Relaxed surfaces of CsHf12B16Bi7 (P3m1)

Miller indices refer to the conventional cell with roughly a = 6.4 Å, c = 17.3 Å. A slab's termination, or an adsorbate's site, needn't be the most stable one. Unless it was free, the lattice is the bulk crystal's, which may come from another functional.

A (11-21) slab (64 B, 28 Bi, 4 Cs and 48 Hf atoms, net moment 1.3 μB), relaxed in r2SCAN+rVV10 with the first 56 atoms held:
144
Lattice="11.0904 0 0 5.5452 17.7819 0 0 0 28.6253" pbc="T T F"
Hf 3.695 7.416 11.948
Hf 9.242 7.413 11.947
B 5.545 9.121 12.26
B 7.394 9.11 12.258
B 11.091 9.122 12.26
B 12.939 9.109 12.258
Bi 2.765 1.359 12.454
Bi 8.311 1.354 12.478
Hf 3.694 10.759 12.56
Hf 9.242 10.757 12.559
Hf 6.46 3.806 12.898
Hf 12.005 3.8 12.93
Bi 7.396 13.215 13.009
Bi 12.939 13.259 13.017
B 2.772 5.44 13.212
B 4.621 5.431 13.212
B 8.317 5.439 13.215
B 10.166 5.432 13.212
Hf 6.47 7.127 13.524
Hf 12.015 7.128 13.521
Cs 5.545 16.617 13.632
B 2.772 8.833 13.834
B 4.621 8.822 13.833
B 8.318 8.833 13.835
B 10.166 8.822 13.832
Bi 5.56 1.068 14.041
Hf 6.471 10.47 14.137
Hf 12.016 10.471 14.132
Hf 3.697 3.52 14.49
Hf 9.261 3.514 14.488
Bi 4.62 12.926 14.586
Bi 10.165 12.927 14.582
B 1.849 5.143 14.787
B 7.394 5.131 14.784
B 5.547 5.151 14.788
B 11.09 5.156 14.789
Hf 3.697 6.836 15.096
Hf 9.24 6.839 15.097
B 5.546 8.545 15.409
B 7.394 8.533 15.407
B 11.09 8.545 15.409
B 12.939 8.534 15.407
Bi 2.765 0.778 15.628
Bi 8.311 0.782 15.603
Hf 3.697 10.181 15.709
Hf 9.239 10.182 15.709
Hf 12.005 3.229 16.047
Hf 6.46 3.223 16.079
Bi 12.941 12.638 16.158
Bi 7.394 12.683 16.167
B 2.772 4.863 16.364
B 4.621 4.855 16.361
B 8.317 4.863 16.361
B 10.166 4.855 16.361
Hf 6.47 6.551 16.67
Hf 12.015 6.551 16.673
Bi 11.992 11.047 7.516
Bi 9.924 13.621 7.893
Bi 6.463 11.628 8.075
Hf 9.213 4.941 8.199
Hf 3.698 5.015 8.162
B 5.581 6.287 8.606
B 7.357 6.257 8.606
B 11.131 6.264 8.589
B 12.911 6.285 8.587
Bi 8.332 2.242 8.732
Hf 9.238 7.921 8.856
Hf 3.702 7.964 8.865
Bi 3.414 2.272 8.974
Bi 13.073 13.577 9.141
B 7.369 9.538 9.176
B 12.923 9.531 9.231
B 5.549 9.568 9.194
B 11.101 9.556 9.216
Hf 9.228 11.079 9.24
Hf 3.665 11.101 9.293
Hf 6.444 4.369 9.772
Hf 12.065 4.392 9.785
B 2.779 6.031 10.12
B 4.621 6.017 10.12
B 8.311 6.016 10.126
B 10.175 5.982 10.116
Cs 11.314 17.19 10.125
Hf 6.466 7.698 10.385
Hf 12.009 7.677 10.379
Bi 11.107 1.679 10.656
B 4.624 9.385 10.712
B 8.319 9.399 10.705
B 10.154 9.378 10.71
B 13.869 9.4 10.725
Hf 12.03 11.022 10.947
Bi 4.713 13.426 10.909
Hf 6.472 10.998 11.015
Bi 10.035 13.452 10.97
Hf 9.227 4.088 11.347
Hf 3.698 4.102 11.355
B 1.854 5.689 11.661
B 5.538 5.701 11.652
B 7.397 5.69 11.653
B 11.086 5.696 11.659
B 2.764 8.264 16.96
B 4.629 8.257 16.958
B 8.31 8.266 16.963
B 10.173 8.255 16.959
Cs 10.841 15.958 17.134
Hf 6.479 9.882 17.287
Hf 12.019 9.872 17.286
Bi 11.118 0.605 17.385
Hf 9.221 2.991 17.716
Hf 3.685 2.936 17.77
B 1.848 4.583 17.89
B 5.536 4.59 17.913
B 7.394 4.599 17.912
B 11.095 4.598 17.904
Hf 3.691 6.274 18.24
Hf 9.248 6.268 18.24
Bi 4.696 12.239 18.24
Bi 10.201 12.24 18.334
B 7.384 7.93 18.503
B 12.924 7.929 18.503
B 5.534 7.954 18.507
B 11.081 7.95 18.508
Bi 7.901 0.398 18.822
Hf 3.655 9.512 18.833
Hf 9.204 9.505 18.841
Bi 2.764 0.38 19.146
Hf 0.964 2.906 19.334
B 10.155 4.336 19.437
B 2.794 4.365 19.426
B 4.583 4.4 19.439
B 8.359 4.388 19.444
Hf 6.477 2.984 19.451
Hf 6.464 6.004 19.799
Hf 12.007 5.98 19.791
Bi 12.949 11.755 19.895
B 2.781 7.671 20.042
B 4.57 7.675 20.035
B 8.331 7.657 20.041
B 10.119 7.663 20.037
Bi 7.403 11.732 19.962
Cs 5.542 15.525 20.028
Hf 6.484 8.969 20.436
Hf 12.028 8.975 20.435
Bi 5.437 0.562 20.692

A (11-22) slab (64 B, 28 Bi, 4 Cs and 48 Hf atoms, net moment 1 μB), relaxed in r2SCAN+rVV10 with the first 55 atoms held:
144
Lattice="11.0904 0 0 0 18.6265 0 0 0 28.4084" pbc="T T F"
B 0.002 2.717 12.111
B 1.848 2.698 12.104
B 5.545 2.721 12.113
B 7.394 2.709 12.108
Bi 2.765 16.899 12.176
Bi 8.311 16.891 12.199
Hf 0.926 8.069 12.369
Hf 6.471 8.07 12.364
Hf 3.695 4.328 12.701
Hf 9.242 4.325 12.7
Cs 0 14.213 12.91
Hf 6.46 0.609 13.027
Hf 0.915 0.598 13.057
Bi 4.62 10.415 13.222
Bi 10.165 10.414 13.226
B 1.848 5.945 13.293
B 7.394 5.946 13.293
B 0 5.957 13.297
B 5.545 5.956 13.297
B 2.772 2.167 13.613
B 4.621 2.159 13.612
B 8.317 2.166 13.616
B 10.166 2.159 13.611
Bi 5.56 16.345 13.691
Hf 3.694 7.519 13.869
Hf 9.242 7.518 13.869
Hf 0.925 3.778 14.203
Hf 6.47 3.777 14.206
Hf 3.697 0.059 14.548
Hf 9.261 0.053 14.546
Bi 1.848 9.907 14.743
Bi 7.396 9.864 14.728
B 2.772 5.406 14.8
B 4.621 5.395 14.797
B 8.318 5.406 14.801
B 10.166 5.396 14.796
B 0 1.621 15.119
B 1.849 1.608 15.115
B 5.547 1.616 15.118
B 7.394 1.597 15.111
Bi 2.765 15.79 15.206
Bi 8.311 15.799 15.182
Hf 0.926 6.97 15.37
Hf 6.471 6.968 15.375
Hf 3.697 3.225 15.706
Hf 9.24 3.227 15.707
Cs 5.545 13.112 15.917
Hf 0.915 18.135 16.034
Hf 6.46 18.124 16.064
Bi 4.62 9.313 16.233
Bi 10.165 9.314 16.229
B 1.849 4.845 16.3
B 7.394 4.844 16.299
B 0 4.856 16.304
B 5.546 4.856 16.304
Bi 3.775 9.349 7.691
Bi 7.128 11.423 7.959
Hf 0.896 5.936 8.366
Bi 1.558 11.798 8.402
Hf 9.192 2.489 8.604
Hf 3.74 2.586 8.581
Bi 8.258 18.375 8.621
B 2.769 7.382 8.854
B 4.543 7.436 8.916
B 10.174 7.425 8.851
B 8.465 7.483 8.933
Hf 6.535 8.707 8.941
Bi 3.876 18.36 8.96
B 7.361 3.74 9.21
B 0.042 3.823 9.203
B 1.833 3.834 9.206
B 5.596 3.776 9.216
Hf 0.91 8.958 9.186
Bi 9.847 11.374 9.507
Hf 9.252 5.38 9.745
Cs 5.909 14.987 9.666
Hf 3.694 5.399 9.772
Hf 0.976 1.744 10.041
Hf 6.449 1.692 10.042
B 0.014 7.009 10.348
B 1.849 7.02 10.342
B 5.55 7.011 10.281
B 7.443 6.983 10.3
Bi 11.081 17.584 10.384
B 10.173 3.247 10.646
B 2.789 3.28 10.656
B 4.633 3.261 10.669
B 8.306 3.254 10.669
Hf 3.709 8.59 10.846
Hf 9.275 8.612 10.795
Bi 6.903 10.921 10.993
Hf 6.476 4.879 11.218
Hf 0.929 4.873 11.262
Bi 1.966 11.066 11.321
Hf 9.24 1.161 11.533
Hf 3.695 1.182 11.564
B 2.788 6.517 11.818
B 4.636 6.505 11.803
B 8.317 6.515 11.81
B 10.165 6.502 11.812
B 4.604 1.041 16.597
B 2.754 1.06 16.608
B 8.319 1.071 16.596
B 10.172 1.059 16.599
Hf 3.715 6.407 16.885
Hf 9.239 6.41 16.882
Hf 6.462 2.689 17.14
Hf 0.92 2.692 17.199
Bi 0.26 15.348 17.344
Hf 3.712 17.549 17.642
Hf 9.227 17.629 17.613
B 10.161 4.298 17.739
B 2.756 4.32 17.751
B 4.608 4.274 17.75
B 8.311 4.295 17.758
B 1.864 0.549 18.087
B 5.536 0.564 18.076
B 7.379 0.572 18.073
B 11.056 0.588 18.105
Bi 7.424 8.604 18.229
Hf 0.88 5.802 18.341
Bi 1.965 8.574 18.292
Bi 8.094 14.915 18.318
Hf 6.438 5.776 18.362
Hf 3.675 2.185 18.665
Hf 9.235 2.187 18.662
Bi 4.729 14.919 18.761
B 5.551 3.718 19.205
B 7.344 3.724 19.21
B 0.01 3.79 19.216
B 1.796 3.795 19.215
Cs 10.549 11.822 19.217
Hf 6.474 17.308 19.253
B 2.899 0.086 19.469
B 10.023 0.113 19.488
Hf 0.918 17.586 19.529
B 4.6 0.143 19.567
B 8.326 0.16 19.585
Hf 3.695 5.044 19.811
Hf 9.269 5.019 19.82
Bi 10.168 7.806 19.81
Bi 4.698 7.806 19.861
Bi 1.917 14.903 19.969
Hf 6.456 1.615 20.053

A (10-11) slab (32 B, 14 Bi, 2 Cs and 24 Hf atoms, net moment 0.8 μB), relaxed in r2SCAN+rVV10 with the first 28 atoms held:
72
Lattice="6.4031 0 0 3.2015 18.3493 0 0 0 26.9549" pbc="T T F"
Cs 3.202 14.986 11.537
B 3.202 3.297 11.709
B 6.403 3.309 11.713
B 1.601 6.884 11.877
B 4.802 6.884 11.877
Hf 1.585 1.448 12.102
Hf 4.818 1.448 12.102
Bi 6.403 17.154 12.209
B 3.202 6.593 12.754
B 6.403 6.594 12.754
Hf 1.602 4.673 13.114
Hf 4.801 4.673 13.114
B 3.202 2.758 13.476
B 6.403 2.762 13.479
Bi 3.202 10.615 14.029
Bi 6.403 10.572 14.013
Hf 1.603 7.913 14.141
Hf 4.8 7.913 14.141
B 1.601 2.471 14.356
B 4.802 2.471 14.356
B 3.202 6.047 14.52
B 6.403 6.046 14.52
Hf 3.202 0.619 14.738
Hf 6.403 0.618 14.719
Bi 4.79 16.31 14.873
Bi 8.016 16.31 14.873
B 1.601 5.756 15.398
B 4.802 5.756 15.398
Bi 6.403 11.32 7.2
Bi 3.202 11.74 7.851
B 6.403 4.282 8.597
Hf 4.811 9.232 8.667
Hf 7.995 9.232 8.667
B 1.503 4.087 9.147
B 4.9 4.087 9.147
Bi 4.837 18.081 9.346
Bi 7.969 18.081 9.346
B 3.202 7.75 9.397
B 6.403 7.767 9.405
Hf 6.403 2.234 9.546
Hf 3.202 2.418 9.462
B 1.601 7.395 10.152
B 4.802 7.395 10.152
Hf 3.202 5.477 10.428
Hf 6.403 5.511 10.515
B 1.599 3.581 10.866
B 4.804 3.581 10.866
Bi 4.808 11.385 10.89
Bi 7.999 11.385 10.89
Hf 3.202 8.731 11.517
Hf 6.403 8.744 11.518
Hf 3.202 3.832 15.671
Hf 6.403 3.834 15.681
B 1.591 1.958 16.075
B 4.812 1.958 16.075
Hf 3.202 6.973 16.75
Hf 6.403 6.973 16.747
B 3.202 1.701 16.906
B 6.403 1.682 16.926
Bi 4.801 9.53 17.081
Bi 8.005 9.53 17.081
B 1.6 5.19 17.202
B 4.803 5.19 17.202
Cs 6.403 13.339 17.206
Hf 4.814 18.278 17.428
Hf 7.992 18.278 17.428
B 3.202 4.806 17.879
B 6.403 4.786 17.912
Bi 3.202 15.823 17.977
Hf 1.643 3.027 18.297
Hf 4.76 3.027 18.297
B 3.202 1.204 18.588
